Relaxed structures: Pm-3m SrTl(110) on I-42d CdSiAs2(110)

2 cells of SrTl(110) on 1 of CdSiAs2(110), with [1-1-1] along [1-11]; the film is strained by +3.4% and −4.3% in the plane and −0.5% along its normal. The learned potential PET-MAD placed the film on the substrate, for up to three pairs of terminations. DFT then relaxed up to 6 Å on each side of the interface, with the rest of the substrate held and the rest of the film rigid, and the same atoms of each slab alone.

The interface (22 As, 11 Cd, 11 Si, 10 Sr and 10 Tl atoms), relaxed in r2SCAN+rVV10:
64
Lattice="6.8707 0 0 -1.8043 6.6295 0 0 0 50.4" pbc="T T F"
As 2.677 6.015 7.511
As -0.189 2.437 8.006
Cd 2.218 3.59 8.406
Si 6.366 0.138 8.462
As -0.794 5.722 9.892
Si 5.933 3.349 10.05
Cd 1.731 6.607 9.98
As 3.702 2.596 10.31
As 0.249 2.643 11.999
Cd 0.019 0.017 12.186
Si 2.505 3.314 12.196
As 2.62 5.673 12.327
As 3.515 2.352 14.091
Si 3.435 0 14.26
Cd -0.902 3.315 14.26
As -0.618 5.935 14.429
As 2.818 5.935 16.177
Si 0 0 16.346
Cd 2.533 3.315 16.346
As 0.08 2.352 16.515
As -0.822 5.667 18.263
Cd 3.435 0 18.432
Si -0.902 3.315 18.432
As 3.72 2.62 18.601
As 0.285 2.62 20.349
Cd 0 0 20.518
Si 2.533 3.315 20.518
As 2.613 5.667 20.686
As 3.515 2.352 22.435
Si 3.435 0 22.604
Cd -0.902 3.315 22.604
As -0.618 5.935 22.772
As 2.837 5.897 24.496
Cd 2.481 3.29 24.668
Si -1.798 6.628 24.697
As 0.03 2.347 24.869
As -0.768 5.646 26.602
Cd 3.511 0.014 26.732
Si 5.883 3.29 26.785
As 3.63 2.622 26.943
As 0.152 2.672 28.758
Cd 5.055 6.561 28.82
Si 2.519 3.259 28.965
As 2.47 5.665 29.081
Sr 4.661 1.649 30.783
Sr 0.554 4.657 31.22
Tl 4.064 5.07 31.491
Tl 1.319 1.284 31.569
Tl 1.958 6.473 33.949
Tl -0.674 2.852 34.084
Sr 2.758 3.089 34.129
Sr -1.511 6.246 34.232
Tl 1.453 1.381 36.936
Sr 4.889 1.381 36.936
Sr 0.551 4.695 36.936
Tl 3.986 4.695 36.936
Sr 2.723 3.035 39.707
Sr -1.615 6.35 39.707
Tl -0.708 3.038 40.019
Tl 1.826 6.352 40.019
Tl 1.459 1.374 42.423
Tl 3.992 4.689 42.423
Sr 4.892 1.373 42.826
Sr 0.555 4.688 42.826

The slab of I-42d CdSiAs2(110) alone (22 As, 11 Cd and 11 Si atoms), relaxed in r2SCAN+rVV10:
44
Lattice="6.8707 0 0 -1.8043 6.6295 0 0 0 35.84" pbc="T T F"
As 2.677 6.015 6.995
As -0.189 2.437 7.491
Si 6.366 0.138 7.947
Cd 2.218 3.59 7.89
As -0.794 5.722 9.377
Si 5.933 3.349 9.534
Cd 1.731 6.607 9.465
As 3.702 2.596 9.794
As 0.249 2.643 11.483
Cd 0.019 0.017 11.67
Si 2.505 3.314 11.681
As 2.62 5.673 11.811
As 3.515 2.352 13.576
Si 3.435 0 13.744
Cd -0.902 3.315 13.744
As -0.618 5.935 13.913
As 2.818 5.935 15.662
Si 0 0 15.83
Cd 2.533 3.315 15.83
As 0.08 2.352 15.999
As -0.822 5.667 17.747
Cd 3.435 0 17.916
Si -0.902 3.315 17.916
As 3.72 2.62 18.085
As 0.285 2.62 19.833
Cd 0 0 20.002
Si 2.533 3.315 20.002
As 2.613 5.667 20.171
As 3.515 2.352 21.919
Si 3.435 0 22.088
Cd -0.902 3.315 22.088
As -0.618 5.935 22.257
As 2.811 5.942 24.032
Si -0.002 0.026 24.151
Cd 2.514 3.304 24.161
As 0.052 2.379 24.349
As -0.817 5.691 26.052
Si 5.938 3.341 26.285
As 3.691 2.571 26.449
Cd 1.669 6.528 26.388
Si 2.279 3.772 27.854
Cd 6.504 0.241 27.963
As 0.144 2.867 28.325
As 2.488 5.772 28.859

The strained slab of Pm-3m SrTl(110) alone (10 Sr and 10 Tl atoms), relaxed in r2SCAN+rVV10:
20
Lattice="6.8707 0 0 -1.8043 6.6295 0 0 0 25.6" pbc="T T F"
Sr 4.784 1.397 6.917
Sr 0.765 4.471 6.923
Tl 1.335 1.048 7.268
Tl 4.22 4.821 7.264
Tl -0.664 2.932 9.728
Tl 1.877 6.264 9.726
Sr 2.772 2.944 9.981
Sr -1.563 6.251 10.078
Tl 1.502 1.285 12.792
Sr 4.937 1.285 12.792
Sr 0.599 4.6 12.792
Tl 4.035 4.6 12.792
Sr 2.771 2.939 15.564
Sr -1.566 6.254 15.564
Tl -0.659 2.942 15.876
Tl 1.874 6.257 15.876
Tl 1.507 1.279 18.28
Tl 4.04 4.594 18.28
Sr 4.94 1.278 18.683
Sr 0.603 4.592 18.683
